Relaxed structures: Fd-3m ZrMo2(110) on Pnma Sb2S3(100)

2 cells of ZrMo2(110) on 2 of Sb2S3(100), with [001] along [010]; the film is strained by +4.6% and +1.2% in the plane and −2.5% along its normal. The learned potential PET-MAD placed the film on the substrate, for up to three pairs of terminations. DFT then relaxed up to 6 Å on each side of the interface, with the rest of the substrate held and the rest of the film rigid, and the same atoms of each slab alone.

The interface (40 Mo, 48 S, 32 Sb and 20 Zr atoms), relaxed in r2SCAN+rVV10:
140
Lattice="7.6777 0 0 0 11.2201 0 0 0 50.4" pbc="T T F"
S 0.951 2.081 7.697
S 4.79 2.081 7.697
Sb 2.872 0.428 8.386
Sb 6.71 0.428 8.386
S 2.871 4.945 8.437
S 6.71 4.945 8.437
S 0.956 9.772 9.513
S 4.794 9.772 9.513
Sb 0.952 3.829 9.625
Sb 4.791 3.829 9.625
Sb 2.875 7.598 10.374
Sb 6.714 7.598 10.374
S 2.875 1.307 10.657
S 6.713 1.307 10.657
S 0.954 6.249 11.408
S 4.793 6.249 11.408
Sb 0.949 10.801 11.749
Sb 4.788 10.801 11.749
S 2.873 9.023 12.425
S 6.712 9.023 12.425
S 0.96 3.47 13.427
S 4.799 3.47 13.427
Sb 2.879 5.224 14.079
Sb 6.718 5.224 14.079
S 2.879 0.681 14.351
S 6.718 0.681 14.351
S 0.96 6.979 15.2
S 4.799 6.979 15.2
Sb 0.96 1.948 15.444
Sb 4.799 1.948 15.444
Sb 2.879 9.272 16.1
Sb 6.718 9.272 16.1
S 2.879 4.241 16.345
S 6.718 4.241 16.345
S 0.96 10.539 17.194
S 4.799 10.539 17.194
Sb 0.96 5.997 17.465
Sb 4.799 5.997 17.465
S 2.879 7.751 18.118
S 6.718 7.751 18.118
S 0.96 2.14 19.149
S 4.799 2.14 19.149
Sb 2.879 0.387 19.801
Sb 6.718 0.387 19.801
S 2.879 4.929 20.073
S 6.718 4.929 20.073
S 0.96 9.851 20.921
S 4.799 9.851 20.921
Sb 0.96 3.662 21.166
Sb 4.799 3.662 21.166
Sb 2.879 7.558 21.822
Sb 6.718 7.558 21.822
S 2.879 1.369 22.067
S 6.718 1.369 22.067
S 0.96 6.291 22.915
S 4.799 6.291 22.915
Sb 0.96 10.834 23.187
Sb 4.799 10.834 23.187
S 2.879 9.08 23.839
S 6.718 9.08 23.839
S 4.797 3.519 24.908
S 0.885 3.464 25.002
Sb 2.808 5.272 25.564
S 6.774 0.658 25.717
S 2.803 0.613 26.044
Sb 6.481 5.441 26.089
S 4.648 7.011 26.508
Sb 6.709 9.692 26.823
Sb 0.967 2.046 26.945
Sb 1.889 9.115 26.922
Sb 4.635 2.198 26.966
S 0.98 6.766 27.001
S 2.887 3.999 27.765
S 6.226 4.252 28.476
Sb 3.74 7.138 29.137
S 6.139 10.704 29.224
S 1.752 10.043 29.591
S 3.526 1.762 29.741
Mo 4.245 4.513 29.961
Sb 0.118 7.043 29.999
Mo 4.141 9.82 30.133
S 0.152 2.129 30.358
Zr 7.135 4.4 31.142
Zr 5.442 1.5 31.329
Mo 2.341 5.733 31.306
Zr 7.347 9.857 31.328
Mo 2.482 0.225 31.411
Mo 2.316 3.037 31.354
Mo 2.302 8.385 31.386
Zr 5.29 7.154 31.552
Mo 4.328 4.333 32.593
Mo 4.335 9.956 32.606
Mo 0.556 1.483 32.676
Mo 0.49 7.11 32.747
Mo 6.284 0.121 33.917
Zr 3.39 1.547 33.935
Mo 6.255 2.938 33.908
Zr 1.435 4.314 33.923
Mo 6.234 5.708 33.933
Zr 3.342 7.121 33.979
Mo 6.249 8.554 33.981
Zr 1.5 9.932 33.965
Mo 4.316 4.319 35.237
Mo 0.48 1.531 35.281
Mo 0.472 7.126 35.302
Mo 4.33 9.949 35.253
Mo 2.396 0.12 36.555
Zr 5.286 1.525 36.558
Mo 2.396 2.929 36.557
Zr 7.185 4.33 36.556
Mo 2.396 5.731 36.555
Zr 5.286 7.135 36.558
Mo 2.396 8.539 36.557
Zr 7.185 9.94 36.556
Mo 0.462 1.526 37.848
Mo 4.341 4.332 37.824
Mo 0.462 7.136 37.848
Mo 4.341 9.942 37.824
Zr 3.29 1.526 39.149
Zr 3.29 7.136 39.149
Mo 6.246 0.141 39.162
Mo 6.247 2.907 39.162
Zr 1.43 4.329 39.188
Mo 6.246 5.751 39.162
Mo 6.247 8.517 39.162
Zr 1.43 9.939 39.188
Mo 4.285 4.331 40.365
Mo 4.285 9.941 40.365
Mo 0.404 1.529 40.575
Mo 0.404 7.139 40.575
Mo 2.289 0.172 41.646
Mo 2.28 2.88 41.649
Zr 7.066 4.333 41.645
Mo 2.289 5.782 41.646
Mo 2.28 8.49 41.649
Zr 7.066 9.943 41.645
Zr 5.112 1.526 41.658
Zr 5.112 7.136 41.658
Mo 4.038 4.337 42.719
Mo 4.038 9.947 42.719

The strained slab of Fd-3m ZrMo2(110) alone (40 Mo and 20 Zr atoms), relaxed in r2SCAN+rVV10:
60
Lattice="7.6777 0 0 0 11.2201 0 0 0 25.6" pbc="T T F"
Mo 4.099 4.269 6.58
Mo 4.099 9.879 6.58
Mo 2.325 0.115 7.64
Mo 2.322 2.842 7.627
Mo 2.325 5.725 7.64
Mo 2.322 8.452 7.627
Zr 5.131 1.477 7.727
Zr 7.099 4.281 7.728
Zr 5.131 7.087 7.727
Zr 7.099 9.891 7.728
Mo 0.533 1.48 8.837
Mo 0.533 7.09 8.837
Mo 4.267 4.28 8.979
Mo 4.267 9.89 8.979
Mo 6.214 0.087 10.208
Zr 3.287 1.478 10.227
Mo 6.213 2.866 10.207
Zr 1.417 4.281 10.189
Mo 6.214 5.697 10.208
Zr 3.287 7.088 10.227
Mo 6.213 8.476 10.207
Zr 1.417 9.891 10.189
Mo 0.432 1.476 11.502
Mo 4.272 4.282 11.54
Mo 0.432 7.086 11.502
Mo 4.272 9.892 11.54
Mo 2.353 0.072 12.802
Zr 5.242 1.476 12.805
Mo 2.352 2.88 12.804
Zr 7.141 4.282 12.804
Mo 2.353 5.682 12.802
Zr 5.242 7.086 12.805
Mo 2.352 8.49 12.804
Zr 7.141 9.892 12.804
Mo 0.419 1.477 14.095
Mo 4.297 4.283 14.072
Mo 0.419 7.087 14.095
Mo 4.297 9.893 14.072
Mo 6.202 0.092 15.41
Zr 3.246 1.478 15.396
Mo 6.204 2.858 15.409
Zr 1.386 4.281 15.435
Mo 6.202 5.702 15.41
Zr 3.246 7.088 15.396
Mo 6.204 8.469 15.409
Zr 1.386 9.891 15.435
Mo 4.241 4.282 16.612
Mo 4.241 9.892 16.612
Mo 0.36 1.48 16.822
Mo 0.36 7.09 16.822
Mo 2.246 0.124 17.894
Zr 5.068 1.477 17.905
Mo 2.236 2.831 17.896
Zr 7.022 4.285 17.893
Mo 2.246 5.734 17.894
Zr 5.068 7.087 17.905
Mo 2.236 8.441 17.896
Zr 7.022 9.895 17.893
Mo 3.994 4.288 18.966
Mo 3.994 9.898 18.966

The interface (40 Mo, 48 S, 32 Sb and 20 Zr atoms), relaxed in r2SCAN+rVV10:
140
Lattice="7.6777 0 0 0 11.2201 0 0 0 50.4" pbc="T T F"
S 0.951 2.081 7.564
S 4.79 2.081 7.564
Sb 2.872 0.428 8.254
Sb 6.71 0.428 8.254
S 2.871 4.945 8.305
S 6.71 4.945 8.305
S 0.956 9.772 9.381
S 4.794 9.772 9.381
Sb 0.952 3.829 9.492
Sb 4.791 3.829 9.492
Sb 2.875 7.598 10.241
Sb 6.714 7.598 10.241
S 2.875 1.307 10.524
S 6.713 1.307 10.524
S 0.954 6.249 11.276
S 4.793 6.249 11.276
Sb 0.949 10.801 11.617
Sb 4.788 10.801 11.617
S 2.873 9.023 12.292
S 6.712 9.023 12.292
S 0.96 3.47 13.294
S 4.799 3.47 13.294
Sb 2.879 5.224 13.947
Sb 6.718 5.224 13.947
S 2.879 0.681 14.218
S 6.718 0.681 14.218
S 0.96 6.979 15.067
S 4.799 6.979 15.067
Sb 0.96 1.948 15.312
Sb 4.799 1.948 15.312
Sb 2.879 9.272 15.968
Sb 6.718 9.272 15.968
S 2.879 4.241 16.212
S 6.718 4.241 16.212
S 0.96 10.539 17.061
S 4.799 10.539 17.061
Sb 0.96 5.997 17.333
Sb 4.799 5.997 17.333
S 2.879 7.751 17.985
S 6.718 7.751 17.985
S 0.96 2.14 19.016
S 4.799 2.14 19.016
Sb 2.879 0.387 19.668
Sb 6.718 0.387 19.668
S 2.879 4.929 19.94
S 6.718 4.929 19.94
S 0.96 9.851 20.789
S 4.799 9.851 20.789
Sb 0.96 3.662 21.033
Sb 4.799 3.662 21.033
Sb 2.879 7.558 21.689
Sb 6.718 7.558 21.689
S 2.879 1.369 21.934
S 6.718 1.369 21.934
S 0.96 6.291 22.783
S 4.799 6.291 22.783
Sb 0.96 10.834 23.054
Sb 4.799 10.834 23.054
S 2.879 9.08 23.707
S 6.718 9.08 23.707
S 0.948 3.132 24.519
S 4.828 3.042 24.584
Sb 2.951 4.604 24.937
S 2.993 0.341 25.956
S 6.683 0.45 26.121
S 5.42 6.822 26.113
Sb 7.672 5.861 26.49
Sb 4.862 1.985 26.79
Sb 0.904 2.171 26.77
Sb 2.883 9.466 27.156
S 2.77 4.226 27.328
S 6.732 3.919 27.642
Sb 5.691 8.73 27.566
S 0.583 7.216 28.564
S 1.843 1.681 29.743
S 3.636 10.223 29.698
Sb 4.748 7.038 29.868
Sb 0.878 4.744 29.987
S 5.276 2.346 30.33
S 0.055 9.993 30.278
Zr 0.016 7.435 31.196
Zr 7.585 1.784 31.412
Mo 2.864 3.16 31.354
Zr 5.705 4.609 31.4
Mo 2.871 8.659 31.372
Mo 2.742 0.319 31.478
Mo 2.851 5.883 31.531
Zr 5.582 10.133 31.482
Mo 4.656 1.703 32.644
Mo 0.927 10.168 32.601
Mo 0.891 4.537 32.729
Mo 4.772 7.389 32.678
Mo 6.648 0.351 33.948
Mo 6.667 5.978 33.934
Mo 6.671 8.774 33.944
Zr 1.871 1.763 33.977
Mo 6.657 3.167 33.963
Zr 3.776 4.551 33.975
Zr 1.869 7.367 33.96
Zr 3.748 10.152 34.008
Mo 4.737 1.759 35.285
Mo 0.901 4.569 35.309
Mo 4.751 7.354 35.305
Mo 0.895 10.164 35.265
Mo 2.819 0.353 36.584
Zr 7.608 1.755 36.584
Mo 2.819 3.156 36.582
Zr 5.709 4.56 36.585
Mo 2.819 5.963 36.584
Zr 7.608 7.365 36.584
Mo 2.819 8.765 36.582
Zr 5.709 10.17 36.585
Mo 4.737 1.758 37.893
Mo 0.901 4.561 37.889
Mo 4.737 7.368 37.893
Mo 0.901 10.171 37.889
Mo 6.662 0.351 39.181
Zr 1.881 1.756 39.211
Mo 6.661 3.157 39.183
Zr 3.764 4.561 39.21
Mo 6.662 5.961 39.181
Zr 1.881 7.366 39.211
Mo 6.661 8.767 39.183
Zr 3.764 10.171 39.21
Mo 4.772 1.756 40.487
Mo 0.874 4.561 40.488
Mo 4.772 7.366 40.487
Mo 0.874 10.171 40.488
Zr 7.619 1.757 41.729
Zr 5.707 4.561 41.727
Zr 7.619 7.367 41.729
Zr 5.707 10.171 41.727
Mo 2.822 0.346 41.808
Mo 2.825 3.152 41.807
Mo 2.822 5.956 41.808
Mo 2.825 8.762 41.807
Mo 4.629 1.748 42.881
Mo 1.017 4.555 42.883
Mo 4.629 7.358 42.881
Mo 1.017 10.165 42.883

The strained slab of Fd-3m ZrMo2(110) alone (40 Mo and 20 Zr atoms), relaxed in r2SCAN+rVV10:
60
Lattice="7.6777 0 0 0 11.2201 0 0 0 25.6" pbc="T T F"
Mo 2.81 0.322 7.143
Zr 7.669 1.723 7.144
Mo 2.865 3.123 7.133
Zr 5.684 4.528 7.145
Mo 2.828 5.913 7.135
Zr 7.668 7.334 7.145
Mo 2.848 8.722 7.145
Zr 5.684 10.139 7.146
Mo 0.996 10.144 8.246
Mo 4.688 1.732 8.252
Mo 0.985 4.534 8.252
Mo 4.686 7.335 8.251
Mo 6.673 0.327 9.541
Mo 6.68 3.133 9.542
Mo 6.672 5.94 9.542
Mo 6.681 8.746 9.542
Zr 1.901 1.732 9.587
Zr 3.774 4.533 9.587
Zr 1.901 7.335 9.587
Zr 3.774 10.144 9.588
Mo 4.765 1.729 10.888
Mo 0.911 4.534 10.886
Mo 4.765 7.339 10.887
Mo 0.91 10.144 10.884
Mo 2.837 0.327 12.164
Zr 7.626 1.728 12.164
Mo 2.837 3.129 12.162
Zr 5.727 4.533 12.165
Mo 2.837 5.937 12.164
Zr 7.626 7.339 12.164
Mo 2.837 8.739 12.162
Zr 5.727 10.143 12.165
Mo 4.756 1.732 13.473
Mo 0.92 4.535 13.469
Mo 4.756 7.342 13.473
Mo 0.92 10.145 13.469
Mo 6.68 0.324 14.762
Zr 1.899 1.729 14.791
Mo 6.679 3.131 14.763
Zr 3.782 4.535 14.791
Mo 6.68 5.934 14.762
Zr 1.899 7.34 14.791
Mo 6.679 8.741 14.763
Zr 3.782 10.145 14.791
Mo 4.79 1.73 16.068
Mo 0.892 4.534 16.068
Mo 4.79 7.34 16.068
Mo 0.892 10.145 16.068
Zr 7.637 1.73 17.309
Zr 5.725 4.534 17.308
Zr 7.637 7.34 17.309
Zr 5.725 10.144 17.308
Mo 2.841 0.32 17.388
Mo 2.843 3.125 17.387
Mo 2.841 5.93 17.388
Mo 2.843 8.735 17.387
Mo 4.647 1.721 18.461
Mo 1.036 4.529 18.463
Mo 4.647 7.331 18.461
Mo 1.036 10.139 18.463

The interface (40 Mo, 48 S, 32 Sb and 20 Zr atoms), relaxed in r2SCAN+rVV10:
140
Lattice="7.6777 0 0 0 11.2201 0 0 0 48" pbc="T T F"
S 0.951 2.081 6.896
S 4.79 2.081 6.896
Sb 2.872 0.428 7.586
Sb 6.71 0.428 7.586
S 2.871 4.945 7.637
S 6.71 4.945 7.637
S 0.956 9.772 8.713
S 4.794 9.772 8.713
Sb 0.952 3.829 8.824
Sb 4.791 3.829 8.824
Sb 2.875 7.598 9.574
Sb 6.714 7.598 9.574
S 2.875 1.307 9.856
S 6.713 1.307 9.856
S 0.954 6.249 10.608
S 4.793 6.249 10.608
Sb 0.949 10.801 10.949
Sb 4.788 10.801 10.949
S 2.873 9.023 11.625
S 6.712 9.023 11.625
S 0.96 3.47 12.627
S 4.799 3.47 12.627
Sb 2.879 5.224 13.279
Sb 6.718 5.224 13.279
S 2.879 0.681 13.551
S 6.718 0.681 13.551
S 0.96 6.979 14.399
S 4.799 6.979 14.399
Sb 0.96 1.948 14.644
Sb 4.799 1.948 14.644
Sb 2.879 9.272 15.3
Sb 6.718 9.272 15.3
S 2.879 4.241 15.545
S 6.718 4.241 15.545
S 0.96 10.539 16.393
S 4.799 10.539 16.393
Sb 0.96 5.997 16.665
Sb 4.799 5.997 16.665
S 2.879 7.751 17.317
S 6.718 7.751 17.317
S 0.96 2.14 18.348
S 4.799 2.14 18.348
Sb 2.879 0.387 19.001
Sb 6.718 0.387 19.001
S 2.879 4.929 19.272
S 6.718 4.929 19.272
S 0.96 9.851 20.121
S 4.799 9.851 20.121
Sb 0.96 3.662 20.366
Sb 4.799 3.662 20.366
Sb 2.879 7.558 21.022
Sb 6.718 7.558 21.022
S 2.879 1.369 21.266
S 6.718 1.369 21.266
S 0.96 6.291 22.115
S 4.799 6.291 22.115
Sb 0.96 10.834 22.387
Sb 4.799 10.834 22.387
S 2.879 9.08 23.039
S 6.718 9.08 23.039
S 0.985 3.356 24.104
S 5.002 3.348 24.213
Sb 7.011 5.318 24.271
Sb 3.295 5.193 24.858
S 2.784 0.462 25.09
S 6.735 0.437 25.399
S 0.865 6.313 25.916
S 5.116 6.588 25.906
Sb 0.953 1.922 26.14
Sb 4.964 1.996 26.32
Sb 2.937 9.559 26.521
Sb 0.135 8.556 26.705
S 2.938 4.06 27.068
S 6.774 3.441 27.642
Sb 5.526 5.692 28.284
Sb 2.214 7.43 28.679
S 5.089 0.819 29.026
S 5.338 8.927 28.971
S 0.843 10.706 29.132
S 2.045 2.445 29.312
Mo 3.141 4.859 29.381
Mo 3.306 10.059 29.386
Mo 7.108 7.508 29.6
Mo 7.209 1.935 29.684
Zr 6.258 10.475 30.804
Zr 4.154 2.148 30.928
Mo 1.406 9.071 30.902
Mo 1.483 0.711 31.036
Mo 1.316 6.248 30.983
Zr 4.242 7.633 30.962
Mo 1.267 3.679 31.122
Zr 6.128 4.859 31.057
Mo 7.087 2.109 32.201
Mo 3.265 4.934 32.242
Mo 7.101 7.705 32.237
Mo 3.313 10.497 32.211
Mo 5.197 0.689 33.489
Mo 5.177 6.3 33.54
Zr 2.298 7.716 33.547
Mo 5.193 9.111 33.488
Zr 0.422 10.524 33.52
Zr 2.283 2.124 33.562
Mo 5.167 3.495 33.552
Zr 0.375 4.923 33.61
Mo 7.098 2.104 34.833
Mo 3.262 4.907 34.829
Mo 7.098 7.714 34.833
Mo 3.262 10.517 34.829
Mo 1.341 0.696 36.137
Zr 4.231 2.1 36.14
Mo 1.341 3.504 36.139
Zr 6.13 4.905 36.139
Mo 1.341 6.306 36.137
Zr 4.231 7.71 36.14
Mo 1.341 9.114 36.139
Zr 6.13 10.515 36.139
Mo 7.089 2.101 37.431
Mo 3.274 4.907 37.427
Mo 7.089 7.711 37.431
Mo 3.274 10.517 37.427
Zr 2.27 2.101 38.707
Zr 0.424 4.906 38.709
Zr 2.27 7.711 38.707
Zr 0.424 10.516 38.709
Mo 5.184 0.7 38.778
Mo 5.184 3.502 38.78
Mo 5.184 6.31 38.778
Mo 5.184 9.113 38.78
Mo 7.14 2.105 40.1
Mo 3.242 4.912 40.086
Mo 7.14 7.715 40.1
Mo 3.242 10.522 40.086
Mo 1.351 0.699 41.137
Mo 1.331 3.503 41.132
Mo 1.351 6.309 41.137
Mo 1.331 9.113 41.132
Zr 4.157 2.107 41.151
Zr 6.207 4.912 41.156
Zr 4.157 7.718 41.151
Zr 6.207 10.522 41.156

The strained slab of Fd-3m ZrMo2(110) alone (40 Mo and 20 Zr atoms), relaxed in r2SCAN+rVV10:
60
Lattice="7.6777 0 0 0 11.2201 0 0 0 25.6" pbc="T T F"
Mo 7.196 2.062 7.137
Mo 3.207 4.864 7.136
Mo 7.197 7.671 7.137
Mo 3.207 10.474 7.136
Mo 1.361 0.662 8.184
Mo 1.364 3.467 8.182
Mo 1.361 6.272 8.184
Mo 1.365 9.077 8.182
Zr 4.239 2.065 8.304
Zr 6.163 4.869 8.305
Zr 4.239 7.675 8.305
Zr 6.163 10.479 8.305
Mo 7.106 2.064 9.524
Mo 3.296 4.87 9.523
Mo 7.106 7.674 9.524
Mo 3.296 10.48 9.523
Zr 2.307 2.066 10.825
Zr 0.416 4.871 10.824
Zr 2.307 7.676 10.825
Zr 0.416 10.481 10.824
Mo 5.201 0.663 10.863
Mo 5.2 3.467 10.863
Mo 5.201 6.273 10.864
Mo 5.2 9.078 10.863
Mo 7.119 2.068 12.133
Mo 3.283 4.871 12.129
Mo 7.119 7.678 12.133
Mo 3.283 10.481 12.129
Mo 1.361 0.66 13.437
Zr 4.251 2.065 13.44
Mo 1.361 3.468 13.439
Zr 6.15 4.87 13.439
Mo 1.361 6.27 13.437
Zr 4.251 7.675 13.44
Mo 1.361 9.078 13.439
Zr 6.15 10.48 13.439
Mo 7.109 2.066 14.731
Mo 3.295 4.871 14.727
Mo 7.109 7.676 14.731
Mo 3.295 10.481 14.727
Zr 2.29 2.066 16.007
Zr 0.445 4.87 16.009
Zr 2.29 7.676 16.007
Zr 0.445 10.481 16.009
Mo 5.204 0.664 16.078
Mo 5.204 3.467 16.08
Mo 5.204 6.274 16.078
Mo 5.204 9.077 16.08
Mo 7.161 2.069 17.4
Mo 3.263 4.876 17.386
Mo 7.161 7.679 17.4
Mo 3.263 10.486 17.386
Mo 1.371 0.664 18.437
Mo 1.351 3.467 18.432
Mo 1.371 6.274 18.437
Mo 1.351 9.077 18.432
Zr 4.177 2.072 18.452
Zr 6.227 4.877 18.456
Zr 4.177 7.682 18.452
Zr 6.227 10.487 18.456
